Relaxed point defects in Zr3N4 (Pnma)

Each is one defect in a periodic cell, named by the atoms that it adds and removes. Nearby atoms may have rearranged, and its site needn't be the most stable one. Unless it was free, the lattice is the bulk crystal's, which may come from another functional.

One interstitial Ca atom (CaN48Zr36, charge +2), loosely relaxed in r2SCAN:
85
Lattice="9.7969 0 0 0 9.8461 0 0 0 10.8171" pbc="T T T"
N 8.395 0.815 0.192
N 8.392 4.106 0.19
N 8.479 7.385 0.188
N 5.888 2.458 0.312
N 5.852 5.744 0.333
N 5.856 9.021 0.335
Zr 3.486 5.588 0.786
Zr 3.491 9.182 0.791
Zr 3.852 2.461 1.029
Zr 0.638 0.87 1.345
Zr 0.637 4.048 1.347
Zr 0.651 7.381 1.371
Zr 7.641 5.674 1.527
Zr 7.643 9.078 1.523
Zr 7.465 2.454 1.644
Ca 5.167 7.38 1.828
N 2.586 0.826 2.246
N 2.586 4.093 2.247
N 2.604 7.379 2.289
N 9.712 2.459 2.447
N 9.714 5.74 2.405
N 9.718 9.025 2.405
N 4.865 2.463 2.976
N 7.342 7.384 3.028
N 7.468 0.815 3.078
N 7.467 4.107 3.075
N 4.79 5.746 3.226
N 4.785 9.029 3.215
Zr 2.74 5.749 3.808
Zr 2.74 9.013 3.807
Zr 2.675 2.458 3.862
Zr 5.59 0.828 4.09
Zr 5.59 4.094 4.092
Zr 8.73 2.464 4.411
Zr 8.753 5.732 4.374
Zr 8.755 9.046 4.373
Zr 5.688 7.384 4.461
N 0.992 2.463 5.065
N 1.018 5.738 5.054
N 1.019 9.033 5.056
N 3.471 0.871 5.23
N 3.472 4.057 5.229
N 3.479 7.388 5.282
N 6.334 2.465 5.65
N 8.796 7.389 5.649
N 8.79 0.816 5.7
N 8.789 4.115 5.698
N 6.353 5.74 5.698
N 6.347 9.037 5.697
Zr 1.08 7.386 6.333
Zr 1.053 0.816 6.356
Zr 1.05 4.11 6.356
Zr 4.247 2.46 6.77
Zr 4.212 5.722 6.814
Zr 4.215 9.044 6.813
Zr 7.186 0.833 7.023
Zr 7.183 4.105 7.02
Zr 7.352 7.391 7.118
N 2.306 2.463 7.694
N 2.295 5.737 7.708
N 2.295 9.036 7.709
N 4.969 0.821 7.857
N 4.973 4.109 7.854
N 4.919 7.387 7.879
N 9.764 7.388 8.294
N 0.029 0.83 8.354
N 0.03 4.099 8.355
N 7.197 2.465 8.529
N 7.223 5.756 8.548
N 7.22 9.024 8.548
Zr 2.188 0.873 9.145
Zr 2.186 4.063 9.145
Zr 2.269 7.393 9.141
Zr 9.135 5.747 9.444
Zr 9.136 9.035 9.444
Zr 9.086 2.467 9.47
Zr 5.903 7.378 9.748
Zr 5.942 0.814 9.814
Zr 5.944 4.098 9.814
N 3.843 0.898 10.41
N 3.844 4.015 10.41
N 3.824 7.383 10.488
N 1.322 2.46 10.604
N 1.472 5.716 10.612
N 1.468 9.047 10.612

One interstitial Ca atom (CaN48Zr36, charge +1, atomic moments summing to 0.7 μB), loosely relaxed in r2SCAN:
85
Lattice="9.7969 0 0 0 9.8461 0 0 0 10.8171" pbc="T T T"
N 8.396 0.818 0.191
N 8.393 4.105 0.19
N 8.474 7.386 0.183
N 5.89 2.46 0.326
N 5.857 5.742 0.345
N 5.86 9.028 0.349
Zr 3.504 5.588 0.811
Zr 3.509 9.189 0.816
Zr 3.853 2.465 1.033
Zr 0.642 0.868 1.345
Zr 0.641 4.048 1.346
Zr 0.663 7.381 1.37
Zr 7.641 5.672 1.527
Zr 7.646 9.08 1.523
Zr 7.469 2.454 1.646
Ca 5.182 7.384 1.824
N 2.583 0.83 2.241
N 2.582 4.086 2.239
N 2.595 7.376 2.282
N 9.707 2.459 2.443
N 9.715 5.739 2.405
N 9.718 9.026 2.405
N 4.844 2.461 2.991
N 7.342 7.384 3.027
N 7.468 0.815 3.08
N 7.467 4.106 3.078
N 4.773 5.723 3.182
N 4.765 9.048 3.178
Zr 2.747 5.751 3.809
Zr 2.748 9.015 3.809
Zr 2.69 2.46 3.855
Zr 5.593 0.825 4.102
Zr 5.592 4.097 4.103
Zr 8.732 2.463 4.413
Zr 8.754 5.733 4.377
Zr 8.753 9.042 4.377
Zr 5.677 7.383 4.45
N 0.993 2.462 5.064
N 1.014 5.739 5.059
N 1.012 9.028 5.06
N 3.48 0.859 5.247
N 3.484 4.063 5.246
N 3.495 7.385 5.283
N 6.318 2.463 5.638
N 8.787 0.815 5.702
N 8.786 4.113 5.7
N 6.333 5.735 5.684
N 8.785 7.386 5.658
N 6.33 9.04 5.68
Zr 1.069 7.384 6.343
Zr 1.048 0.815 6.357
Zr 1.046 4.108 6.359
Zr 4.233 2.462 6.755
Zr 4.204 5.723 6.798
Zr 4.204 9.047 6.794
Zr 7.155 0.832 7.017
Zr 7.156 4.102 7.015
Zr 7.292 7.389 7.097
N 2.304 2.464 7.695
N 2.297 5.74 7.711
N 2.297 9.035 7.71
N 4.987 0.82 7.852
N 4.989 4.108 7.853
N 4.946 7.388 7.872
N 9.784 7.388 8.306
N 0.038 0.828 8.358
N 0.037 4.102 8.358
N 7.199 2.464 8.539
N 7.219 5.753 8.558
N 7.217 9.023 8.557
Zr 2.195 0.869 9.149
Zr 2.194 4.067 9.15
Zr 2.279 7.393 9.152
Zr 9.131 5.752 9.441
Zr 9.131 9.03 9.44
Zr 9.088 2.468 9.465
Zr 5.915 7.382 9.745
Zr 5.951 0.814 9.812
Zr 5.953 4.102 9.813
N 3.849 0.898 10.408
N 3.849 4.019 10.409
N 3.834 7.385 10.49
N 1.327 2.461 10.607
N 1.473 5.717 10.616
N 1.472 9.051 10.616
